Relaxed surfaces of GaAs5 (Pna21)

Miller indices refer to the conventional cell with roughly a = 10.3 Å, b = 14.8 Å, c = 7.5 Å. A slab's termination, or an adsorbate's site, needn't be the most stable one. Unless it was free, the lattice is the bulk crystal's, which may come from another functional.

A (010) slab (40 As and 8 Ga atoms), relaxed in r2SCAN+rVV10:
48
Lattice="7.4686 0 0 0 10.2692 0 0 0 27.5446" pbc="T T F"
As 3.732 2.74 7.049
As 7.461 2.737 7.036
As 1.899 9.613 7.82
As 5.587 9.574 7.828
As 1.876 3.992 8.122
As 5.621 3.988 8.061
As 3.731 0.735 8.489
Ga 0.024 0.76 8.502
As 3.719 6.607 9.44
As 7.45 6.669 9.352
As 5.592 8.139 9.804
Ga 1.85 8.204 9.822
Ga 1.85 2.982 10.393
As 5.595 2.965 10.422
As 3.727 1.434 10.827
As 7.443 1.467 10.846
Ga 0.012 5.976 11.687
As 3.743 5.894 11.751
As 1.881 9.197 12.115
As 5.618 9.186 12.172
As 1.855 4.505 12.317
As 5.631 4.47 12.389
As 3.728 7.926 13.191
As 7.466 7.931 13.192
As 3.731 2.338 14.353
As 7.463 2.343 14.354
As 1.896 5.799 15.155
As 5.59 5.764 15.227
As 1.884 1.083 15.373
As 5.616 1.072 15.43
As 0.009 4.375 15.793
Ga 3.746 4.293 15.858
As 3.709 8.802 16.699
As 7.461 8.835 16.717
As 1.861 7.304 17.122
Ga 5.584 7.287 17.152
As 1.858 2.13 17.741
Ga 5.584 2.065 17.723
As 7.453 3.662 18.104
As 3.716 3.601 18.193
Ga 3.758 9.509 19.042
As 7.465 9.534 19.056
As 5.61 6.277 19.422
As 1.887 6.282 19.483
As 1.853 0.696 19.717
As 5.633 0.656 19.725
As 3.727 7.532 20.509
As 7.466 7.529 20.496

A (130) slab (120 As and 24 Ga atoms), relaxed in r2SCAN+rVV10 with the first 64 atoms held:
144
Lattice="7.4686 0 0 0 34.1277 0 0 0 28.6719" pbc="T T F"
As 3.738 11.102 11.388
As 7.458 11.112 11.399
As 1.856 5.03 11.665
Ga 5.587 5.019 11.693
As 1.878 9.539 11.778
As 5.618 9.492 11.836
As 3.7 6.574 11.928
As 0.004 6.608 11.978
As 3.738 21.202 12.276
As 7.434 21.236 12.326
As 1.884 18.319 12.418
As 5.612 18.272 12.475
Ga 1.852 22.791 12.561
As 5.59 22.78 12.589
As 0.004 16.708 12.865
As 3.724 16.699 12.855
As 5.62 29.82 13.1
As 1.865 29.81 13.186
As 5.618 3.106 13.3
As 3.738 26.41 13.283
As 7.434 26.471 13.278
As 1.878 3.091 13.373
Ga 3.745 12.229 13.58
As 0.009 12.303 13.582
As 1.886 13.874 13.632
As 5.6 13.813 13.694
As 0.004 33.308 13.839
As 3.724 33.294 13.838
Ga 3.745 6.185 14.328
Ga 5.587 9.448 14.334
Ga 1.852 27.632 14.338
As 5.59 27.647 14.311
As 3.743 30.847 14.288
Ga 0.011 30.896 14.344
As 0.009 6.234 14.384
As 1.856 9.434 14.36
As 3.738 3.773 14.833
As 7.458 3.787 14.834
As 5.62 23.207 15.039
As 1.865 23.268 14.977
As 3.743 24.777 15.089
Ga 0.011 24.852 15.091
As 5.612 33.99 15.299
As 3.7 10.61 15.394
As 0.004 10.67 15.389
As 1.884 33.975 15.372
As 5.6 7.271 15.486
As 1.886 7.261 15.572
As 3.738 20.372 15.806
As 7.458 20.382 15.817
As 1.856 14.301 16.083
Ga 5.587 14.29 16.111
As 1.878 18.809 16.197
As 3.7 15.844 16.346
As 5.618 18.762 16.254
As 0.004 15.878 16.396
As 3.738 30.473 16.694
As 7.434 30.507 16.744
As 1.884 27.589 16.836
As 5.612 27.542 16.893
Ga 1.852 32.061 16.979
As 5.59 32.05 17.007
As 0.004 25.979 17.284
As 3.724 25.969 17.273
As 3.72 1.88 7.056
As 7.453 1.875 7.068
As 1.759 29.654 7.095
As 1.872 0.316 7.444
As 3.572 31.265 7.391
As 5.601 0.271 7.473
As 0.033 31.319 7.587
Ga 5.501 29.883 7.711
As 1.894 20.437 8.687
As 5.592 20.462 8.727
As 7.424 17.102 8.888
As 3.765 16.985 8.956
As 1.832 27.968 8.987
As 5.607 27.85 9.054
Ga 3.76 3.02 9.234
As 7.452 3.052 9.24
As 1.851 4.615 9.263
As 5.625 4.602 9.269
As 0.044 23.944 9.377
As 3.704 23.944 9.382
Ga 1.857 18.299 9.917
As 5.598 18.297 9.906
Ga 0.058 21.52 9.9
As 3.695 21.498 9.863
Ga 3.734 31.021 9.857
As 1.851 0.204 10.008
Ga 5.577 0.197 9.96
As 0.004 31.08 10.001
As 3.69 28.626 10.489
As 7.466 28.63 10.515
As 1.864 13.871 10.658
Ga 0.071 15.518 10.738
As 3.7 15.394 10.795
As 5.616 24.626 10.791
As 1.879 24.687 10.917
As 3.704 1.366 11.035
As 7.451 1.405 11.04
As 5.654 13.961 11.129
As 1.907 32.12 11.141
As 5.571 32.122 11.057
As 5.641 4.961 17.531
As 1.919 23.12 17.543
As 3.717 1.548 17.631
As 7.438 1.587 17.637
As 1.837 4.959 17.615
As 5.614 12.394 17.755
As 1.881 12.454 17.881
Ga 3.805 21.563 17.933
As 7.434 21.686 17.876
As 5.598 23.21 18.014
As 3.731 8.45 18.157
As 7.425 8.455 18.183
As 5.585 2.749 18.664
Ga 1.843 2.756 18.712
As 3.738 6.001 18.671
Ga -0.001 6.06 18.814
Ga 3.792 15.561 18.771
As 7.429 15.582 18.809
As 1.863 18.784 18.766
Ga 5.591 18.782 18.755
As 3.778 13.136 19.295
As 7.438 13.136 19.29
As 1.891 32.478 19.403
As 5.585 32.466 19.409
As 3.718 34.028 19.432
Ga 0.026 34.06 19.438
As 1.873 9.231 19.618
As 5.566 9.112 19.685
As 0.031 20.096 19.716
As 3.69 19.979 19.783
As 1.857 16.619 19.944
As 5.629 16.644 19.985
Ga 1.767 7.198 20.961
As 3.767 5.762 21.085
As 5.607 2.637 21.228
As 1.867 2.682 21.199
As 7.306 5.816 21.28
As 3.718 1.078 21.604
As 7.454 1.073 21.616
As 5.494 7.427 21.576
